Relaxed surfaces of HfAgF7 (P21)

Miller indices refer to the conventional cell with roughly a = 5.7 Å, b = 5.4 Å, c = 7.9 Å, beta = 100.6°. A slab's termination, or an adsorbate's site, needn't be the most stable one. Unless it was free, the lattice is the bulk crystal's, which may come from another functional.

A (110) slab (12 Ag, 84 F and 12 Hf atoms), relaxed in r2SCAN+rVV10 with the first 42 atoms held:
108
Lattice="10.2091 0 0 0.1123 11.8003 0 0 0 26.5542" pbc="T T F"
F 9.881 0.176 11.338
F 4.833 6.076 11.338
F 4.439 3.636 11.378
F 9.6 9.536 11.378
F 6.099 1.359 11.518
F 1.051 7.259 11.518
F 10.095 2.994 12.178
F 5.047 8.894 12.178
F 7.207 3.186 12.667
F 2.159 9.087 12.667
Hf 0.662 1.195 12.842
F 2.417 5.333 12.759
Hf 5.823 7.095 12.842
F 7.578 11.233 12.759
Ag 8.809 4.447 12.935
Ag 3.761 10.347 12.935
F 2.157 2.637 13.152
F 7.318 8.538 13.152
F 2.384 0.151 13.277
Ag 3.774 3.891 13.335
F 0.073 5.826 13.318
F 7.545 6.051 13.277
Ag 8.935 9.791 13.335
F 5.234 11.726 13.318
Hf 6.723 1.275 13.479
F 8.791 1.352 13.485
Hf 1.674 7.175 13.479
F 3.742 7.252 13.485
F 5.307 5.211 13.698
F 0.259 11.111 13.698
F 5.002 2.316 13.839
F 10.163 8.216 13.839
F 0.69 1.635 14.837
F 5.851 7.535 14.837
F 9.183 3.864 14.877
F 4.135 9.764 14.877
F 6.727 0.151 15.216
F 7.121 2.59 15.176
F 1.679 6.051 15.216
F 2.073 8.49 15.176
F 3.339 3.773 15.356
F 8.499 9.673 15.356
F 8.29 4.28 7.246
F 3.242 10.18 7.246
F 4.108 4.964 7.754
F 9.269 10.864 7.754
F 2.633 0.896 8.493
F 7.794 6.796 8.493
F 4.97 0.18 8.728
F 10.076 1.035 8.725
F 10.13 6.08 8.728
F 5.028 6.935 8.725
F 5.082 2.968 8.923
F 10.243 8.869 8.923
Hf 8.498 4.871 9.034
Hf 3.45 10.772 9.034
Ag 1.296 2.241 9.07
Ag 6.457 8.141 9.07
F 0.069 3.738 9.286
F 5.23 9.639 9.286
Ag 6.439 1.549 9.393
Ag 1.391 7.449 9.393
F 2.682 3.519 9.476
F 7.843 9.419 9.476
F 7.968 2.951 9.63
Hf 4.415 4.832 9.642
F 6.476 4.968 9.568
F 2.919 8.851 9.63
Hf 9.575 10.732 9.642
F 1.428 10.868 9.568
F 7.812 0.079 9.843
F 2.763 5.979 9.843
F 8.792 5.212 11.01
F 3.744 11.113 11.01
F 1.719 1.365 11.143
F 6.88 7.265 11.143
F 7.527 5.672 16.097
F 2.479 11.572 16.097
Ag 0.826 1.082 16.708
Hf 7.969 3.734 16.675
F 4.217 5.805 16.678
Ag 5.986 6.982 16.708
Hf 2.921 9.634 16.675
F 9.377 11.705 16.678
F 5.839 3.952 16.85
F 0.791 9.852 16.85
F 4.475 1.801 17.019
F 9.636 7.701 17.019
F 9.528 2.498 17.111
F 9.867 4.97 17.087
F 4.48 8.398 17.111
F 4.819 10.87 17.087
F 2.18 2.651 17.331
Hf 3.831 3.868 17.329
F 7.341 8.551 17.331
Hf 8.991 9.768 17.329
Ag 5.92 0.521 17.37
Ag 0.871 6.421 17.37
F 7.155 1.929 17.762
F 2.107 7.829 17.762
F 2.218 5.099 17.981
F 7.379 10.999 17.981
F 0.94 0.55 18.461
F 7.882 4.209 18.514
F 6.1 6.45 18.461
F 2.834 10.109 18.514
F 4.277 3.704 19.156
F 9.437 9.603 19.156

A (10-1) slab (8 Ag, 56 F and 8 Hf atoms, net moment 4 μB), relaxed in r2SCAN+rVV10:
72
Lattice="5.3087 0 0 0 8.7202 0 0 0 37.3475" pbc="T T F"
F 4.148 7.904 7.583
F 3.192 5.468 8.058
Ag 3.735 6.914 9.098
F 3.725 2.059 9.191
F 0.702 5.749 9.764
F 4.327 8.495 10.199
F 3.236 5.743 10.697
F 0.152 3.355 10.817
Hf 4.153 1.731 10.989
F 2.642 3.213 11.218
Hf 1.45 4.942 11.327
F 0.631 0.985 11.647
F 1.385 6.945 11.999
F 3.082 0.435 12.166
F 5.142 5.129 12.584
F 4.28 2.425 13.044
F 2.328 4.797 13.234
Ag 1.421 8.617 13.251
Ag 4.098 4.175 14.067
F 4.877 8.22 14.117
F 1.562 1.694 14.258
F 2.405 7.567 14.739
F 4.27 5.963 15.046
F 0.45 3.644 15.173
F 3.129 3.279 15.638
Hf 4.124 7.789 16.01
F 3.023 0.8 16.129
F 0.374 0.554 16.196
Hf 1.47 2.298 16.318
F 0.47 6.827 16.735
F 3.059 6.448 17.143
F 1.576 4.141 17.328
F 5.053 2.504 17.52
F 4.182 8.377 18.077
F 2.222 1.876 18.199
Ag 1.435 5.937 18.322
Ag 4.089 1.475 19.025
F 4.877 5.536 19.148
F 1.528 7.755 19.27
F 2.399 4.908 19.828
F 4.231 3.27 20.02
F 0.405 0.964 20.205
F 3.124 0.585 20.612
Hf 4.124 5.114 21.03
F 0.368 6.612 21.219
F 3.028 6.857 21.151
Hf 1.469 8.343 21.338
F 0.474 4.132 21.709
F 3.104 3.767 22.175
F 1.615 1.448 22.301
F 5.06 8.564 22.608
F 4.216 5.718 23.09
F 2.223 7.912 23.23
Ag 1.444 3.236 23.281
F 4.982 2.614 24.114
Ag 4.076 7.515 24.096
F 1.626 4.986 24.303
F 2.487 2.283 24.764
F 0.428 6.976 25.181
F 4.04 0.467 25.349
F 3.286 6.426 25.7
Hf 4.105 2.469 26.021
F 5.296 4.198 26.129
Hf 1.499 5.681 26.358
F 2.807 4.057 26.53
F 0.581 1.668 26.65
F 1.672 7.636 27.149
F 3.356 1.663 27.584
Ag 1.08 0.498 28.249
F 1.071 5.352 28.156
F 0.537 1.943 29.29
F 1.493 8.227 29.765

A (110) slab (12 Ag, 84 F and 12 Hf atoms, net moment 0.8 μB), relaxed in r2SCAN+rVV10 with the first 42 atoms held:
108
Lattice="10.2091 0 0 0.1123 11.8003 0 0 0 26.8533" pbc="T T F"
F 1.735 1.45 11.338
F 6.895 7.35 11.338
F 9.881 0.176 11.637
F 4.833 6.076 11.637
F 4.439 3.636 11.677
F 9.6 9.536 11.677
F 6.099 1.359 11.817
F 1.051 7.259 11.817
F 10.095 2.994 12.478
F 5.047 8.894 12.478
F 7.207 3.186 12.966
F 2.159 9.087 12.966
Hf 0.662 1.195 13.142
F 2.417 5.333 13.058
Hf 5.823 7.095 13.142
F 7.578 11.233 13.058
Ag 8.809 4.447 13.234
Ag 3.761 10.347 13.234
F 2.157 2.637 13.451
F 7.318 8.538 13.451
F 2.384 0.151 13.576
Ag 3.774 3.891 13.634
F 0.073 5.826 13.617
F 7.545 6.051 13.576
Ag 8.935 9.791 13.634
F 5.234 11.726 13.617
Hf 6.723 1.275 13.779
F 8.791 1.352 13.784
Hf 1.674 7.175 13.779
F 3.742 7.252 13.784
F 5.307 5.211 13.997
F 0.259 11.111 13.997
F 5.002 2.316 14.138
F 10.163 8.216 14.138
F 0.69 1.635 15.136
F 5.851 7.535 15.136
F 9.183 3.864 15.176
F 4.135 9.764 15.176
F 6.727 0.151 15.515
F 7.121 2.59 15.476
F 1.679 6.051 15.515
F 2.073 8.49 15.476
F 9.336 5.071 7.545
F 4.289 10.966 7.547
F 4.342 4.876 8.038
F 9.501 10.775 8.038
F 7.571 3.353 8.122
F 2.52 9.25 8.121
F 2.766 0.8 8.822
F 7.926 6.703 8.821
F 5.467 0.37 9.019
F 10.209 0.977 8.982
F 0.414 6.267 9.022
F 5.159 6.878 8.983
Hf 8.505 4.666 9.233
Hf 3.454 10.563 9.233
Ag 1.422 2.2 9.282
Ag 6.581 8.102 9.283
F 5.199 2.893 9.366
F 0.148 8.792 9.366
F 0.097 3.642 9.534
F 5.257 9.542 9.539
F 2.777 3.542 9.621
F 7.935 9.445 9.622
Ag 6.679 1.632 9.71
Ag 1.627 7.529 9.712
Hf 4.518 4.806 9.94
Hf 9.677 10.706 9.94
F 6.541 4.933 9.984
F 1.491 10.831 9.984
F 7.921 0.121 10.059
F 2.871 6.018 10.058
F 8.029 2.856 10.437
F 2.978 8.753 10.436
F 8.891 5.162 11.198
F 3.841 11.061 11.196
F 3.298 3.822 15.647
F 8.457 9.722 15.647
F 7.478 5.613 16.496
F 2.429 11.512 16.495
Hf 7.975 3.679 16.985
Hf 2.927 9.579 16.985
F 5.822 3.834 17.146
F 0.773 9.733 17.146
Ag 0.814 1.023 17.179
Ag 5.974 6.923 17.179
F 4.495 1.705 17.271
F 4.29 5.722 17.321
F 9.653 7.605 17.276
F 9.45 11.622 17.317
F 9.84 4.897 17.437
F 4.791 10.798 17.439
F 9.535 2.455 17.485
F 4.486 8.355 17.485
Hf 3.832 3.736 17.623
Hf 8.992 9.637 17.622
Ag 5.928 0.424 17.666
F 2.217 2.467 17.741
Ag 0.879 6.324 17.665
F 7.376 8.37 17.741
F 7.185 1.822 18.04
F 2.136 7.721 18.039
F 2.169 4.944 18.257
F 7.329 10.847 18.258
F 7.777 4.203 18.814
F 2.727 10.101 18.814
F 4.258 3.572 19.459
F 9.417 9.479 19.459

A (11-2) slab (16 Ag, 112 F and 16 Hf atoms), relaxed in r2SCAN+rVV10 with the first 52 atoms held:
144
Lattice="10.2091 0 0 0.9453 15.5015 0 0 0 26.9466" pbc="T T F"
Ag 6.534 1.889 11.688
Ag 7.007 9.64 11.688
F 1.735 0.357 11.875
Hf 1.135 6.287 11.872
F 6.572 7.622 11.851
F 2.207 8.108 11.875
Hf 1.608 14.038 11.872
F 7.045 15.372 11.851
Hf 7.195 5.667 12.039
Hf 7.668 13.418 12.039
F 9.263 5.672 12.116
F 9.736 13.423 12.116
Ag 1.361 2.361 12.184
Ag 1.834 10.112 12.184
F 1.163 4.372 12.583
F 1.635 12.123 12.583
F 8.068 1.711 13.046
F 5.178 2.659 13.037
F 8.541 9.462 13.046
F 5.651 10.409 13.037
F 5.475 5.455 13.12
F 5.948 13.206 13.12
F 2.63 6.18 13.344
F 3.102 13.93 13.344
F 2.833 2.173 13.603
F 7.594 4.168 13.576
F 10.568 7.193 13.562
F 3.306 9.923 13.603
F 8.066 11.919 13.576
F 11.041 14.944 13.562
F 10.305 2.244 13.82
F 7.68 6.736 13.82
F 10.778 9.995 13.82
F 8.153 14.487 13.82
F 4.439 0.324 14.088
F 4.912 8.075 14.088
Ag 4.247 6.172 14.61
Ag 4.719 13.923 14.61
Hf 8.584 2.819 14.794
F 3.811 4.154 14.773
F 9.656 4.641 14.797
Hf 9.056 10.57 14.794
F 4.284 11.905 14.773
F 10.128 12.391 14.797
Hf 4.435 2.199 14.961
F 6.503 2.205 15.038
Hf 4.908 9.95 14.961
F 6.975 9.955 15.038
Ag 9.282 6.644 15.105
Ag 9.755 14.395 15.105
F 8.611 0.905 15.505
F 9.084 8.655 15.505
F 4.229 1.51 7.297
F 4.701 9.261 7.297
F 3.349 6.264 7.634
F 3.822 14.014 7.634
F 9.772 7.73 7.841
F 10.244 15.481 7.841
F 2.166 3.31 8.153
F 7.273 4.474 8.242
F 2.638 11.062 8.155
F 7.745 12.225 8.242
F 9.561 3.093 8.257
F 10.033 10.844 8.257
F 4.544 4.017 8.655
F 5.017 11.768 8.655
Hf 3.491 2.154 8.912
Hf 3.963 9.905 8.912
F 1.517 1.092 9.063
Ag 8.876 4.772 9.146
Ag 4.424 5.93 9.105
F 1.99 8.843 9.063
Ag 9.349 12.523 9.146
Ag 4.897 13.681 9.105
Hf 9.704 1.265 9.172
Hf 10.177 9.015 9.172
F 3.864 0.09 9.565
F 4.336 7.841 9.565
F 7.863 1.447 9.857
F 8.335 9.198 9.857
F 0.37 5.137 10.015
F 0.842 12.888 10.015
F 5.199 2.136 10.117
F 7.978 6.257 10.065
F 5.672 9.887 10.116
F 8.451 14.008 10.065
F 10.301 7.619 10.646
F 10.774 15.37 10.646
F 5.564 5.545 10.667
F 2.597 5.852 10.678
F 6.037 13.295 10.667
F 3.07 13.603 10.678
F 10.065 2.537 10.797
F 2.798 2.757 10.801
F 10.538 10.288 10.797
F 3.271 10.508 10.801
F 7.412 3.875 11.109
F 7.885 11.626 11.109
F 2.892 7.065 15.86
F 3.364 14.816 15.86
F 5.682 5.928 16.029
F 6.155 13.679 16.029
F 2.693 2.018 16.078
F 3.166 9.769 16.078
F 10.211 2.631 16.3
F 10.684 10.382 16.3
F 7.893 3.756 16.368
F 8.366 11.507 16.368
F 4.801 0.71 16.483
F 5.273 8.46 16.483
F 4.96 3.244 16.76
F 0.4 6.555 16.751
F 5.433 10.995 16.76
F 0.873 14.306 16.751
F 2.322 4.725 16.943
F 7.96 6.634 16.926
F 2.794 12.476 16.943
F 8.433 14.385 16.927
Ag 1.535 2.768 17.522
Ag 2.008 10.519 17.522
Hf 6.206 7.117 17.729
Hf 6.679 14.868 17.728
F 6.78 1.239 17.84
Hf 2.13 6.55 17.768
F 7.252 8.99 17.84
Hf 2.603 14.3 17.768
Ag 6.403 3.172 18.106
F 4.13 6.768 18.114
Ag 6.876 10.922 18.106
F 4.603 14.518 18.114
F 1.239 0.693 18.159
F 1.711 8.444 18.159
F 6.188 5.116 18.44
F 6.66 12.867 18.441
F 2.989 2.783 18.722
F 3.461 10.534 18.722
F 0.398 3.479 18.819
F 0.87 11.23 18.82
F 7.698 3.156 19.422
F 8.17 10.907 19.423
F 1.718 5.894 19.476
F 2.191 13.644 19.476
F 6.243 7.43 19.587
F 6.715 15.181 19.586

A (111) slab (16 Ag, 112 F and 16 Hf atoms), relaxed in r2SCAN+rVV10 with the first 66 atoms held:
144
Lattice="10.5393 0 0 -2.7828 13.4546 0 0 0 29.5003" pbc="T T F"
F 8.718 2.611 11.797
F 2.057 9.338 11.797
F 4.197 3.271 12.12
F 8.075 9.998 12.12
F 5.7 5.647 12.218
F -0.961 12.374 12.218
Ag 7.594 0.976 12.358
Ag 0.933 7.704 12.358
Hf -0.646 4.107 12.717
F 1.484 4.192 12.657
Hf 3.232 10.834 12.717
F 5.363 10.919 12.657
F -0.319 6.122 12.778
F 3.56 12.85 12.778
F 2.278 1.398 13.084
F 6.156 8.125 13.084
Hf 0.646 0.179 13.442
F -0.016 2.259 13.403
Hf 4.524 6.906 13.442
F 3.862 8.986 13.403
F 9.055 0.141 13.539
F 2.394 6.869 13.539
Ag 2.946 3.252 13.756
Ag 6.824 9.979 13.756
F 6.634 1.753 14.022
F 8.261 4.058 13.987
F -0.027 8.48 14.022
F 1.6 10.786 13.987
F 3.905 5.055 14.101
F 7.783 11.782 14.101
F 6.103 6.139 14.595
F -0.558 12.866 14.595
F 0.016 4.58 14.743
F 3.894 11.307 14.743
F 4.436 2.498 14.951
F 8.314 9.225 14.951
F 4.839 0.073 15.058
F 8.718 6.8 15.058
F 0.319 0.732 15.381
F 4.197 7.46 15.381
F 1.822 3.109 15.479
F 5.7 9.836 15.479
Ag 7.594 5.166 15.619
Ag 0.933 11.893 15.619
F 8.145 1.653 15.918
F 1.484 8.381 15.918
Hf 6.015 1.569 15.978
F 6.342 3.584 16.039
Hf -0.646 8.296 15.978
F -0.319 10.311 16.039
F 2.278 5.587 16.344
F 6.156 12.314 16.344
Hf 0.646 4.368 16.703
F -0.016 6.448 16.664
Hf 4.524 11.095 16.703
F 3.862 13.176 16.664
F 9.055 4.33 16.8
F 2.394 11.058 16.8
Ag 9.607 0.714 17.017
Ag 2.946 7.441 17.017
F 4.383 1.52 17.248
F 8.261 8.248 17.248
F 6.634 5.942 17.282
F -0.027 12.67 17.282
F 0.027 2.517 17.362
F 3.905 9.244 17.362
F 10.16 0.134 7.609
F 3.499 6.862 7.609
F -0.223 4.104 7.855
F 3.656 10.831 7.855
F 4.331 3.011 8.288
F 8.209 9.739 8.288
F 2.074 5.117 8.618
F 5.953 11.845 8.618
Ag 1.075 3.461 9.007
Ag 4.953 10.188 9.007
F 1.605 0.008 9.37
F -0.176 1.951 9.417
F 5.483 6.736 9.37
F 3.702 8.678 9.417
Hf 3.383 6.618 9.477
Hf 7.261 13.345 9.477
F 4.232 0.814 9.753
F 8.11 7.542 9.753
F 6.296 3.88 9.959
F -0.365 10.608 9.959
F 2.456 2.719 10.215
Hf 4.646 2.816 10.158
F 3.946 4.846 10.231
F 6.334 9.446 10.215
Hf 8.524 9.543 10.158
F 7.825 11.573 10.231
F 8.291 0.212 10.463
F 1.63 6.939 10.463
Ag 6.919 6.042 10.574
Ag 0.258 12.769 10.574
F -0.141 4.263 10.84
F 3.737 10.991 10.84
F 6.034 1.653 11.177
F -0.627 8.381 11.177
F 0.06 0.465 11.49
F 3.938 7.192 11.489
F 8.255 5.266 11.765
F 1.594 11.993 11.765
F 6.656 2.036 17.949
F -0.005 8.763 17.949
F 2.221 3.541 17.994
F 6.1 10.269 17.994
F 0.65 0.171 18.355
F 4.528 6.899 18.355
F 4.588 4.516 18.588
F 0.29 4.956 18.635
F -2.073 11.243 18.588
F 4.168 11.683 18.634
F 8.567 0.623 18.8
F 1.906 7.35 18.8
Ag 3.697 2.857 19.044
Ag 7.575 9.585 19.044
Hf 6.118 5.972 19.251
Hf -0.543 12.699 19.251
F 8.218 6.145 19.446
F 1.557 12.872 19.447
F 6.856 4.085 19.508
F 0.195 10.813 19.508
F 2.622 1.295 19.591
F 6.5 8.022 19.592
F 9.132 2.92 19.67
F 2.471 9.648 19.669
Hf 7.354 2.051 19.884
Hf 0.693 8.778 19.884
F 5.14 2.238 20.159
F -1.521 8.965 20.158
Ag -0.851 5.039 20.294
Ag 3.028 11.766 20.294
F 6.838 0.262 20.575
F 0.177 6.99 20.575
F 5.334 5.915 20.962
F -1.327 12.642 20.962
F 0.545 4.142 21.165
F 4.423 10.869 21.165
F 7.357 2.576 21.701
F 0.696 9.304 21.701
F 8.676 5.117 21.857
F 2.015 11.844 21.857

A (012) slab (16 Ag, 112 F and 16 Hf atoms), relaxed in r2SCAN+rVV10 with the first 56 atoms held:
144
Lattice="11.3341 0 0 4.1215 13.1067 0 0 0 27.1985" pbc="T T F"
F 3.49 1.145 11.461
F 9.157 1.145 11.461
Ag 6.245 10.851 11.518
Ag 11.912 10.851 11.518
Hf 6.313 4.15 11.785
Hf 11.98 4.15 11.785
F 4.444 5.034 11.827
F 10.111 5.034 11.827
F 4.42 11.517 12.21
F 10.087 11.517 12.21
F 7.405 5.806 12.273
F 13.072 5.806 12.273
F 5.522 2.368 12.479
F 11.189 2.368 12.479
Hf 5.021 0.25 12.646
Hf 10.688 0.25 12.646
F 7.51 12.101 12.58
F 13.177 12.101 12.58
Ag 3.544 6.596 12.87
Ag 9.211 6.596 12.87
F 2.177 3.303 13.005
F 7.844 3.303 13.005
F 5.368 7.462 13.286
F 11.035 7.462 13.286
F 6.239 9.763 13.259
F 11.906 9.763 13.259
F 1.223 0.567 13.473
F 6.89 0.567 13.473
F 7.945 7.995 13.725
F 13.612 7.995 13.725
F 5.812 4.652 13.85
F 11.479 4.652 13.85
F 3.929 1.231 14.067
F 9.596 1.231 14.067
F 9.216 12.21 14.405
F 14.883 12.21 14.405
Ag 2.123 2.045 14.631
Ag 7.79 2.045 14.631
F 3.49 5.445 14.573
F 9.157 5.445 14.573
Hf 6.313 8.45 14.897
Hf 11.98 8.45 14.897
F 4.444 9.335 14.94
F 10.111 9.335 14.94
F 5.966 2.711 15.323
F 11.633 2.711 15.323
F 7.405 10.106 15.385
F 13.072 10.106 15.385
F 5.522 6.669 15.591
F 11.189 6.669 15.591
F 3.389 3.294 15.692
F 9.056 3.294 15.692
Hf 5.021 4.55 15.759
Hf 10.688 4.55 15.759
Ag 3.544 10.896 15.983
Ag 9.211 10.896 15.983
F 5.571 12.517 6.98
F 11.239 12.516 6.98
F 7.196 6.683 7.737
F 12.862 6.683 7.737
F 4.788 8.385 8.029
F 10.454 8.385 8.029
F 7.909 9.371 8.097
F 13.576 9.37 8.096
F 3.663 3.163 8.181
F 9.33 3.163 8.181
F 4.728 0.576 8.268
F 10.395 0.576 8.268
Hf 4.851 12.805 8.681
Hf 10.518 12.805 8.681
Ag 5.675 6.799 8.816
Ag 11.342 6.799 8.816
F 4.018 11.024 8.945
F 9.685 11.024 8.945
F 1.879 1.364 9.001
F 7.546 1.364 9.001
Hf 3.321 8.925 9.595
Hf 8.988 8.925 9.595
Ag 3.623 2.156 9.728
Ag 9.29 2.157 9.728
F 3.966 6.852 9.721
F 9.632 6.852 9.722
F 6.375 12.05 9.855
F 12.042 12.05 9.855
F 6.314 5.337 9.953
F 11.981 5.337 9.953
F 7.378 7.9 10.132
F 13.045 7.9 10.131
F 5.314 3.106 10.184
F 10.981 3.106 10.184
F 5.254 9.454 10.391
F 10.921 9.453 10.391
F 5.756 0.327 10.721
F 11.423 0.327 10.721
F 2.135 3.588 10.667
F 7.802 3.588 10.667
F 8.115 10.328 10.806
F 13.782 10.328 10.805
F 3.6 8.249 11.66
F 9.267 8.249 11.66
F 7.9 7.61 16.218
F 13.567 7.61 16.218
F 1.635 0.858 16.355
F 7.302 0.858 16.355
F 5.397 11.571 16.509
F 11.063 11.571 16.509
F 6.855 4.863 16.589
F 12.522 4.863 16.589
F 5.8 8.836 16.912
F 11.467 8.836 16.912
F 7.929 12.209 16.949
F 13.596 12.209 16.949
F 3.956 5.45 17.185
F 9.624 5.45 17.185
F 3.587 1.447 17.545
F 9.254 1.447 17.544
F 5.139 3.47 17.783
F 10.807 3.47 17.783
Ag 2.095 6.453 17.78
Ag 7.762 6.453 17.78
F 3.581 9.976 17.904
F 9.248 9.976 17.904
Hf 6.357 12.835 17.983
Hf 12.024 12.836 17.983
Ag 5.371 1.617 18.181
Ag 11.038 1.617 18.18
F 4.28 12.836 18.522
F 9.947 12.836 18.522
F 1.514 1.723 18.802
F 7.181 1.724 18.802
F 3.904 7.529 18.808
F 9.572 7.529 18.808
F 6.125 10.899 18.773
F 11.792 10.899 18.773
Hf 5.122 9.053 18.879
Hf 10.789 9.054 18.879
F 6.738 7.874 19.071
F 12.405 7.874 19.071
F 1.993 5.312 19.218
F 7.661 5.312 19.217
F 7.362 13.039 19.595
F 13.03 13.039 19.595
F 4.812 9.465 20.691
F 10.479 9.466 20.691

A (012) slab (16 Ag, 112 F and 16 Hf atoms, net moment 0.2 μB), relaxed in r2SCAN+rVV10 with the first 54 atoms held:
144
Lattice="11.3341 0 0 4.1215 13.1067 0 0 0 27.5748" pbc="T T F"
Ag 6.245 10.851 11.518
Ag 11.912 10.851 11.518
Hf 6.313 4.15 11.785
Hf 11.98 4.15 11.785
F 4.444 5.034 11.827
F 10.111 5.034 11.827
F 4.42 11.517 12.21
F 10.087 11.517 12.21
F 7.405 5.806 12.273
F 13.072 5.806 12.273
F 5.522 2.368 12.479
F 11.189 2.368 12.479
Hf 5.021 0.25 12.646
Hf 10.688 0.25 12.646
F 7.51 12.101 12.58
F 13.177 12.101 12.58
Ag 3.544 6.596 12.87
Ag 9.211 6.596 12.87
F 2.177 3.303 13.005
F 7.844 3.303 13.005
F 5.368 7.462 13.286
F 11.035 7.462 13.286
F 6.239 9.763 13.259
F 11.906 9.763 13.259
F 1.223 0.567 13.473
F 6.89 0.567 13.473
F 7.945 7.995 13.725
F 13.612 7.995 13.725
F 5.812 4.652 13.85
F 11.479 4.652 13.85
F 3.929 1.231 14.067
F 9.596 1.231 14.067
F 9.216 12.21 14.405
F 14.883 12.21 14.405
Ag 2.123 2.045 14.631
Ag 7.79 2.045 14.631
F 3.49 5.445 14.573
F 9.157 5.445 14.573
Hf 6.313 8.45 14.897
Hf 11.98 8.45 14.897
F 4.444 9.335 14.94
F 10.111 9.335 14.94
F 5.966 2.711 15.323
F 11.633 2.711 15.323
F 7.405 10.106 15.385
F 13.072 10.106 15.385
F 5.522 6.669 15.591
F 11.189 6.669 15.591
F 3.389 3.294 15.692
F 9.056 3.294 15.692
Hf 5.021 4.55 15.759
Hf 10.688 4.55 15.759
Ag 3.544 10.896 15.983
Ag 9.211 10.896 15.983
F 5.424 12.385 6.972
F 11.091 12.378 6.973
F 4.413 8.773 7.883
F 10.09 8.773 7.89
F 3.622 3.249 8.129
F 9.289 3.249 8.132
F 4.675 0.568 8.275
F 10.343 0.571 8.28
F 2.704 6.978 8.648
F 8.375 6.982 8.657
Hf 4.809 12.8 8.695
Hf 10.474 12.799 8.694
F 1.874 1.316 8.871
F 7.541 1.313 8.869
F 7.088 9.013 8.857
F 12.753 9.009 8.856
F 3.844 11.02 8.984
F 9.507 11.018 8.986
Ag 6.566 7.124 9.28
Ag 12.234 7.121 9.277
Hf 3.46 8.94 9.538
Hf 9.127 8.939 9.539
Ag 3.612 2.202 9.647
Ag 9.278 2.202 9.649
F 6.326 11.901 9.732
F 11.991 11.899 9.732
F 6.355 5.3 9.841
F 12.024 5.299 9.834
F 4.751 7.203 9.896
F 10.425 7.201 9.901
F 5.302 3.164 10.166
F 10.972 3.165 10.167
F 2.1 3.549 10.626
F 7.763 3.547 10.62
F 0.167 0.324 10.714
F 5.834 0.323 10.713
F 5.064 9.4 10.674
F 10.733 9.4 10.674
F 13.77 10.221 10.848
F 8.104 10.216 10.854
F 2.802 7.78 11.084
F 8.484 7.779 11.095
F 3.529 1.117 11.296
F 9.195 1.116 11.295
F 1.753 0.637 16.121
F 7.882 7.609 16.204
F 13.56 7.637 16.225
F 11.058 11.628 16.498
F 7.371 0.951 16.562
F 12.482 4.823 16.597
F 6.851 4.855 16.583
F 5.419 11.499 16.569
F 13.573 12.382 16.776
F 5.796 8.83 16.908
F 11.454 8.812 16.908
F 9.575 5.492 17.127
F 3.893 5.552 17.111
F 7.943 12.048 17.114
F 3.685 1.329 17.349
F 10.642 3.544 17.798
F 4.97 3.606 17.752
Ag 2.157 6.479 17.801
Ag 7.696 6.464 17.778
F 9.226 9.878 17.912
F 3.601 10.037 17.964
Hf 12.053 12.714 18.02
Hf 6.368 12.883 17.954
Ag 10.994 1.705 18.108
F 9.1 1.447 18.17
Ag 5.369 1.783 18.163
F 1.553 1.945 18.225
F 4.261 12.933 18.236
F 10.013 13.019 18.471
F 11.741 10.775 18.698
F 4.019 7.571 18.844
F 6.193 10.967 18.813
F 9.534 7.419 18.863
Hf 10.732 8.947 18.87
Hf 5.176 9.131 18.898
F 6.959 2.283 18.994
F 12.36 7.748 19.034
F 6.816 7.966 19.064
F 2.136 5.323 19.231
F 7.548 5.334 19.218
F 13.585 12.325 19.422
F 3.637 0.003 19.508
F 1.796 0.144 20.005
F 7.818 0 20.052
F 10.513 9.397 20.685
F 4.878 9.508 20.719
